Relaxed crystal structures

CoBe2Ge (Fm-3m), relaxed in r2SCAN:
{"group": "Fm-3m", "cell": {"a": 5.404}, "sites": [["Co", "4a", 0, 0, 0], ["Ge", "4b", 0.5, 0.5, 0.5], ["Be", "8c", 0.25, 0.25, 0.25]]}

Cr3GeB4 (Pmmm), relaxed in PBEsol:
{"group": "Pmmm", "cell": {"a": 2.95, "b": 2.908, "c": 7.967}, "sites": [["Ge", "1a", 0, 0, 0], ["B", "2q", 0, 0, 0.2802], ["Cr", "2t", 0.5, 0.5, 0.1965], ["B", "2s", 0.5, 0, 0.3911], ["Cr", "1g", 0, 0.5, 0.5]]}

TiV4GeB2 (I4/mcm), relaxed in r2SCAN:
{"group": "I4/mcm", "cell": {"a": 5.898, "c": 10.908}, "sites": [["Ti", "4c", 0, 0, 0], ["V", "16l", 0.1686, 0.6686, 0.135], ["Ge", "4a", 0, 0, 0.25], ["B", "8h", 0.3877, 0.8877, 0]]}

TiV3Ge2Si6 (C222), relaxed in r2SCAN:
{"group": "C222", "cell": {"a": 8.158, "b": 4.649, "c": 8.466}, "sites": [["Ti", "2a", 0, 0, 0], ["V", "2c", 0.5, 0, 0.5], ["V", "4k", 0.25, 0.25, 0.2558], ["Ge", "4e", 0.3387, 0, 0], ["Si", "4f", 0.1611, 0, 0.5], ["Si", "8l", 0.5888, 0.2533, 0.2574]]}

Al7Ge2Si5Se6 (P3m1), relaxed in PBEsol:
{"group": "P3m1", "cell": {"a": 3.798, "c": 38.054}, "sites": [["Se", "1a", 0, 0, 0], ["Al", "1b", "1/3", "2/3", 0.0296], ["Si", "1b", "1/3", "2/3", 0.0935], ["Si", "1c", "2/3", "1/3", 0.115], ["Al", "1c", "2/3", "1/3", 0.1794], ["Si", "1a", 0, 0, 0.2102], ["Si", "1a", 0, 0, 0.2714], ["Si", "1b", "1/3", "2/3", 0.293], ["Al", "1b", "1/3", "2/3", 0.357], ["Se", "1c", "2/3", "1/3", 0.3866], ["Se", "1a", 0, 0, 0.4786], ["Al", "1b", "1/3", "2/3", 0.508], ["Ge", "1b", "1/3", "2/3", 0.5724], ["Ge", "1c", "2/3", "1/3", 0.5973], ["Al", "1c", "2/3", "1/3", 0.6617], ["Se", "1a", 0, 0, 0.6911], ["Se", "1b", "1/3", "2/3", 0.7825], ["Al", "1c", "2/3", "1/3", 0.8126], ["Al", "1c", "2/3", "1/3", 0.8802], ["Se", "1b", "1/3", "2/3", 0.91]]}

Al4Ge2SiBS4 (P3m1), relaxed in r2SCAN:
{"group": "P3m1", "cell": {"a": 3.626, "c": 21.37}, "sites": [["S", "1a", 0, 0, 0], ["Al", "1b", "1/3", "2/3", 0.0468], ["Si", "1b", "1/3", "2/3", 0.1598], ["B", "1c", "2/3", "1/3", 0.1637], ["Al", "1c", "2/3", "1/3", 0.2629], ["S", "1a", 0, 0, 0.3111], ["S", "1b", "1/3", "2/3", 0.4698], ["Al", "1c", "2/3", "1/3", 0.5156], ["Ge", "1c", "2/3", "1/3", 0.63], ["Ge", "1a", 0, 0, 0.6798], ["Al", "1a", 0, 0, 0.794], ["S", "1b", "1/3", "2/3", 0.84]]}

Cr3GeB4 (P-6m2), relaxed in r2SCAN:
{"group": "P-6m2", "cell": {"a": 2.965, "c": 9.812}, "sites": [["Cr", "1a", 0, 0, 0], ["Cr", "2g", 0, 0, 0.3047], ["B", "2h", "1/3", "2/3", 0.1557], ["B", "2i", "2/3", "1/3", 0.1577], ["Ge", "1d", "1/3", "2/3", 0.5]]}

Mo3GeB4 (P-6m2), relaxed in r2SCAN:
{"group": "P-6m2", "cell": {"a": 3.111, "c": 10.008}, "sites": [["Mo", "1a", 0, 0, 0], ["Mo", "2g", 0, 0, 0.3039], ["B", "2h", "1/3", "2/3", 0.1596], ["B", "2i", "2/3", "1/3", 0.1588], ["Ge", "1d", "1/3", "2/3", 0.5]]}

Sc4GeS3 (Pmmm), relaxed in r2SCAN:
{"group": "Pmmm", "cell": {"a": 3.735, "b": 5.294, "c": 7.524}, "sites": [["Ge", "1a", 0, 0, 0], ["S", "2t", 0.5, 0.5, 0.2549], ["S", "1c", 0, 0, 0.5], ["Sc", "1e", 0, 0.5, 0], ["Sc", "2s", 0.5, 0, 0.2492], ["Sc", "1g", 0, 0.5, 0.5]]}

Sc4GeS3 (P4/mmm), relaxed in r2SCAN:
{"group": "P4/mmm", "cell": {"a": 3.749, "c": 10.598}, "sites": [["Ge", "1a", 0, 0, 0], ["Sc", "1c", 0.5, 0.5, 0], ["Sc", "2g", 0, 0, 0.2486], ["S", "2h", 0.5, 0.5, 0.2556], ["S", "1b", 0, 0, 0.5], ["Sc", "1d", 0.5, 0.5, 0.5]]}
